Relaxed surfaces of ZnTiO3 (R-3)

Miller indices refer to the conventional cell with roughly a = 5.1 Å, c = 13.9 Å. A slab's termination, or an adsorbate's site, needn't be the most stable one. Unless it was free, the lattice is the bulk crystal's, which may come from another functional.

A (0001) slab (18 O, 6 Ti and 6 Zn atoms), relaxed in r2SCAN+U:
30
Lattice="5.0794 0 0 -2.5397 4.3989 0 0 0 27.8056" pbc="T T F"
Zn 0 0 7.938
O 3.228 0.046 8.185
O 0.965 1.58 8.185
O 3.426 2.773 8.185
Ti 0 2.933 9.025
Ti 2.54 1.466 9.47
O -0.862 1.608 10.36
O 1.578 2.848 10.36
O -0.716 4.341 10.36
Zn 0 0 11.239
Zn 0 2.933 11.96
O 3.523 0.084 12.808
O 0.851 1.306 12.808
O 3.245 3.009 12.808
Ti 2.54 1.466 13.608
Ti 0 0 14.198
O 1.689 0.161 14.998
O 4.096 1.382 14.998
O 1.834 2.856 14.998
Zn 0 2.933 15.845
Zn 2.54 1.466 16.566
O 0.716 1.524 17.445
O -1.578 3.017 17.445
O 0.862 4.257 17.445
Ti 0 0 18.335
Ti 0 2.933 18.781
O -0.689 1.421 19.62
O 1.654 3.092 19.62
O -0.965 4.285 19.62
Zn 2.54 1.466 19.867

A (10-17) slab (36 O, 12 Ti and 12 Zn atoms), relaxed in r2SCAN+U:
60
Lattice="5.0794 0 0 -2.5397 11.2573 0 0 0 26.2618" pbc="T T F"
O -1.033 8.888 7.457
O 1.711 10.001 7.799
Zn 0.028 0.368 8.24
O 1.901 0.356 8.475
Ti 2.685 8.329 8.611
Ti 0.037 9.825 8.56
O 3.155 6.53 8.767
O 4.241 1.841 9.079
O 0.869 8.119 9.321
O 1.767 3.082 9.645
Zn 2.607 4.828 9.69
Zn -0.142 6.503 9.654
O -1.522 9.275 9.935
Ti 2.636 1.218 10.153
O -0.59 4.565 10.306
Ti 0.108 2.763 10.41
O 0.798 10.716 10.414
O 0.964 1.041 11.027
O 1.559 5.861 11.038
Zn 2.59 10.523 11.271
Zn 0.039 8.853 11.362
O 3.592 2.124 11.585
O -0.828 6.98 11.559
Ti 0.027 5.182 12.239
O 1.839 8.521 12.159
O 0.722 3.446 12.32
Ti 2.551 6.79 12.325
O -1.002 9.937 12.713
Zn 2.592 3.128 13.02
O 3.4 4.99 13.002
Zn -0.052 1.658 13.242
O 1.68 11.053 13.26
O 1.002 6.106 13.549
O 1.817 1.34 13.941
Ti 2.528 9.253 13.937
Ti -0.027 10.861 14.023
O 3.24 7.522 14.103
O 4.027 2.661 14.677
O 0.828 9.063 14.703
Zn -0.039 7.19 14.9
Zn 2.489 5.52 14.99
O 1.575 3.745 15.235
O -1.559 10.182 15.224
O -0.798 5.327 15.848
Ti 2.432 2.023 15.852
O 3.129 0.22 15.955
Ti -0.097 3.568 16.109
O 1.522 6.768 16.327
O 0.773 1.703 16.617
Zn 0.142 9.54 16.607
Zn 2.472 11.215 16.572
O -0.869 7.924 16.941
O 3.378 2.944 17.183
O 1.924 9.513 17.495
Ti -0.037 6.218 17.702
Ti 2.394 7.714 17.651
O 0.639 4.429 17.787
Zn 2.512 4.418 18.022
O 3.369 6.042 18.463
O 1.033 7.155 18.805

A (10-14) slab (24 O, 8 Ti and 8 Zn atoms), relaxed in r2SCAN+U:
40
Lattice="5.0794 0 0 0 7.4684 0 0 0 25.3896" pbc="T T F"
O 1.618 5.893 7.386
O 0.789 3.18 8.09
O 4.378 7.002 8.085
Ti 0.308 4.963 8.336
Zn 0.176 1.225 8.536
Ti 2.753 6.455 8.684
O 3.557 4.626 8.844
Zn 2.548 2.943 8.958
O 2.011 0.788 9.101
O 1.129 5.491 9.89
O 4.145 1.954 10.048
O 3.327 6.681 10.76
O 1.753 2.879 10.895
Ti 2.596 0.916 11.025
Zn 2.549 4.72 11.28
Zn 0.072 6.262 11.444
Ti 0.044 2.474 11.573
O 0.911 0.593 11.76
O 4.387 4.195 11.869
O 3.587 1.502 12.551
O 1.492 5.407 12.839
O 0.693 2.714 13.52
O 4.168 6.316 13.629
Ti 5.035 4.435 13.816
Zn 5.008 0.647 13.945
Zn 2.53 2.189 14.109
Ti 2.483 5.993 14.365
O 3.327 4.03 14.494
O 1.752 0.229 14.63
O 0.934 4.955 15.341
O 3.95 1.418 15.5
O 3.068 6.121 16.289
Zn 2.532 3.966 16.431
O 1.522 2.283 16.546
Ti 2.326 0.455 16.706
Zn 4.903 5.684 16.854
Ti 4.771 1.946 17.054
O 4.291 3.729 17.299
O 0.702 7.376 17.305
O 3.462 1.017 18.003
